Relaxed structures: Y2Mo2C3

In Y2Mo2C3, every Y atom was replaced by La or Dy. Each began in the structure of Y2Mo2C3, and the atoms and the lattice relaxed within its symmetry.

Y2Mo2C3 (C2/m), relaxed in PBEsol (VASP):
{"group": "C2/m", "cell": {"a": 11.653, "b": 3.308, "c": 5.674, "beta": 112.38}, "sites": [["C", "2a", 0, 0, 0], ["C", "4i", 0.2485, 0, 0.7332], ["Mo", "4i", 0.1572, 0, 0.326], ["Y", "4i", 0.1098, 0.5, 0.8238]]}

Y2Mo2C3 (C2/m), relaxed in BEEF-vdW (VASP):
{"group": "C2/m", "cell": {"a": 11.764, "b": 3.344, "c": 5.725, "beta": 112.41}, "sites": [["C", "2a", 0, 0, 0], ["C", "4i", 0.2487, 0, 0.7333], ["Mo", "4i", 0.157, 0, 0.3257], ["Y", "4i", 0.1098, 0.5, 0.8228]]}

La2Mo2C3 (C2/m), relaxed in r2SCAN (VASP):
{"group": "C2/m", "cell": {"a": 12.451, "b": 3.481, "c": 6.004, "beta": 117.1}, "sites": [["C", "2a", 0, 0, 0], ["C", "4i", 0.2473, 0.5, 0.2802], ["La", "4i", 0.1031, 0.5, 0.8054], ["Mo", "4i", 0.1624, 0, 0.3185]]}

La2Mo2C3 (C2/m), relaxed in PBEsol (VASP):
{"group": "C2/m", "cell": {"a": 12.366, "b": 3.425, "c": 5.934, "beta": 117.0}, "sites": [["C", "2a", 0, 0, 0], ["C", "4i", 0.2482, 0.5, 0.2777], ["La", "4i", 0.1029, 0.5, 0.803], ["Mo", "4i", 0.1622, 0, 0.3185]]}

La2Mo2C3 (C2/m), relaxed in BEEF-vdW (VASP):
{"group": "C2/m", "cell": {"a": 12.466, "b": 3.478, "c": 6.01, "beta": 116.84}, "sites": [["C", "2a", 0, 0, 0], ["C", "4i", 0.2473, 0.5, 0.2787], ["La", "4i", 0.1033, 0.5, 0.8048], ["Mo", "4i", 0.1618, 0, 0.3191]]}

La2Mo2C3 (C2/m), held on the lattice of Y2Mo2C3, relaxed in r2SCAN (VASP):
{"group": "C2/m", "cell": {"a": 11.76, "b": 3.345, "c": 5.731, "beta": 112.66}, "sites": [["C", "2a", 0, 0, 0], ["C", "4i", 0.2438, 0.5, 0.2717], ["La", "4i", 0.1007, 0.5, 0.7973], ["Mo", "4i", 0.1572, 0, 0.325]]}

La2Mo2C3 (C2/m), held on the lattice of Y2Mo2C3, relaxed in PBEsol (VASP):
{"group": "C2/m", "cell": {"a": 11.653, "b": 3.308, "c": 5.674, "beta": 112.38}, "sites": [["C", "2a", 0, 0, 0], ["C", "4i", 0.2441, 0.5, 0.2691], ["La", "4i", 0.101, 0.5, 0.7973], ["Mo", "4i", 0.1565, 0, 0.3262]]}

La2Mo2C3 (C2/m), held on the lattice of Y2Mo2C3, relaxed in BEEF-vdW (VASP):
{"group": "C2/m", "cell": {"a": 11.764, "b": 3.344, "c": 5.726, "beta": 112.42}, "sites": [["C", "2a", 0, 0, 0], ["C", "4i", 0.2437, 0.5, 0.2695], ["La", "4i", 0.1011, 0.5, 0.7975], ["Mo", "4i", 0.1566, 0, 0.326]]}
